Relaxed structures from a DFT study of a free-standing (110) film of 8 cation layers cut from monoclinic (P21/c) ZrO2; with 1 × (O replaced by NH) on each face per 39 Å² cell

They can include metastable forms, forms that only their symmetry keeps from distorting, and reference structures, such as a clean host or a free molecule. Many lattices were held, and may come from another functional. Learned potentials proposed many of the starting structures, and made any amorphous part.

A film (2 H, 2 N, 30 O and 16 Zr atoms), relaxed in r2SCAN+rVV10:
50
Lattice="5.2913 0 0 -0.8144 7.2829 0 0 0 28.8" pbc="T T F"
H 2.557 1.943 6.998
N 3.247 2.092 7.729
O 0.52 2.009 7.973
O 2.218 6.324 8.031
Zr 4.625 3.723 8.235
O -0.474 5.785 8.184
Zr 4.535 0.332 8.378
O 0.999 4.008 9.414
Zr 1.958 2.189 9.533
Zr 1.168 6.04 9.667
O 3.657 3.517 9.896
O 0.706 0.434 9.984
O 3.376 0.543 10.084
O 2.369 5.61 11.437
O -0.291 5.52 11.524
O 2.007 2.621 11.621
Zr 4.623 0.009 11.763
Zr 3.725 3.864 11.962
O 4.649 2.048 12.171
O 1.076 0.289 12.95
Zr 1.138 5.749 13.216
Zr 1.089 2.304 13.403
O 2.909 6.954 13.55
O 2.503 4.025 13.705
O -0.14 4.071 13.662
O 2.359 1.832 15.096
O 5.002 1.785 15.139
O 1.14 6.186 15.251
Zr 3.771 3.553 15.398
Zr 3.724 0.107 15.585
O 3.786 5.567 15.852
O 0.215 3.808 16.628
Zr 1.136 1.993 16.838
Zr 0.242 5.847 17.039
O 2.857 3.234 17.18
O 5.155 0.336 17.277
O 2.495 0.245 17.364
O 1.489 5.311 18.717
O 4.159 5.42 18.817
O 1.208 2.338 18.905
Zr 2.882 7.097 19.134
Zr 2.909 3.664 19.268
O 3.867 1.846 19.388
Zr 0.33 5.52 20.422
O 0.05 0.068 20.616
Zr 0.242 2.129 20.567
O 4.348 3.844 20.828
O 1.833 6.812 20.77
N 1.621 3.76 21.072
H 2.311 3.911 21.802

A film (2 H, 2 N, 30 O and 16 Zr atoms), relaxed in r2SCAN+rVV10:
50
Lattice="5.2913 0 0 -0.8144 7.2829 0 0 0 28.7" pbc="T T F"
H 1.412 1.967 6.998
N 0.598 1.973 7.61
O 3.338 2.081 7.829
O 2.248 6.328 7.929
Zr 4.695 3.702 8.139
O -0.442 5.773 8.103
Zr 4.583 0.323 8.263
O 1.028 3.982 9.318
Zr 2.029 2.176 9.445
Zr 1.197 6.042 9.57
O 3.692 3.551 9.815
O 0.721 0.462 9.866
O 3.39 0.514 9.997
O 2.387 5.6 11.346
O -0.264 5.53 11.419
O 2.029 2.615 11.517
Zr 4.64 0.007 11.668
Zr 3.751 3.869 11.861
O 4.667 2.044 12.08
O 1.104 0.289 12.847
Zr 1.16 5.746 13.119
Zr 1.112 2.301 13.302
O 2.935 6.945 13.454
O 2.522 4.018 13.608
O -0.118 4.072 13.56
O 2.381 1.825 14.995
O 5.024 1.78 15.039
O 1.159 6.184 15.152
Zr 3.793 3.546 15.297
Zr 3.746 0.102 15.488
O 3.805 5.56 15.754
O 0.236 3.802 16.526
Zr 1.158 1.985 16.737
Zr 0.261 5.839 16.939
O 2.878 3.226 17.079
O 5.174 0.329 17.177
O 2.515 0.239 17.265
O 1.508 5.304 18.617
O 4.178 5.412 18.716
O 1.225 2.332 18.804
Zr 2.902 7.088 19.034
Zr 2.927 3.656 19.167
O 3.884 1.838 19.287
Zr 0.35 5.513 20.322
O 0.068 0.06 20.516
Zr 0.259 2.121 20.465
O 4.365 3.836 20.727
O 1.852 6.804 20.67
N 1.638 3.752 20.971
H 2.328 3.902 21.702

A film (2 H, 2 N, 30 O and 16 Zr atoms), relaxed in r2SCAN+rVV10:
50
Lattice="5.2913 0 0 -0.8144 7.2829 0 0 0 28.5" pbc="T T F"
H 0.454 5.97 6.987
O 0.568 1.993 7.642
O 3.323 2.024 7.604
N -0.376 5.772 7.556
O 2.289 6.242 7.835
Zr 4.664 3.663 7.946
Zr 4.575 0.317 8.075
Zr 2.005 2.163 9.213
O 0.935 3.953 9.204
Zr 1.202 5.997 9.442
O 3.568 3.649 9.569
O 0.719 0.388 9.662
O 3.384 0.521 9.82
O -0.288 5.526 11.245
O 2.369 5.598 11.192
O 2.055 2.566 11.324
Zr 4.627 0.009 11.484
Zr 3.734 3.852 11.651
O 4.699 2.059 11.831
O 1.07 0.281 12.685
Zr 1.142 5.748 12.949
Zr 1.112 2.303 13.101
O 2.9 6.984 13.263
O 2.522 4.015 13.403
O -0.123 4.06 13.368
O 2.371 1.836 14.809
O 5.014 1.792 14.848
O 1.169 6.172 14.977
Zr 3.787 3.556 15.104
Zr 3.738 0.115 15.301
O 3.812 5.577 15.543
O 0.216 3.811 16.35
Zr 1.148 2.002 16.548
Zr 0.25 5.852 16.754
O 2.861 3.251 16.886
O 5.166 0.341 16.988
O 2.506 0.253 17.076
O 1.496 5.32 18.431
O 4.165 5.43 18.529
O 1.223 2.341 18.618
Zr 2.89 7.109 18.846
Zr 2.917 3.674 18.977
O 3.881 1.858 19.091
Zr 0.337 5.53 20.135
O 0.053 0.077 20.329
Zr 0.251 2.138 20.276
O 4.356 3.852 20.538
O 1.835 6.829 20.48
N 1.629 3.772 20.782
H 2.319 3.92 21.513
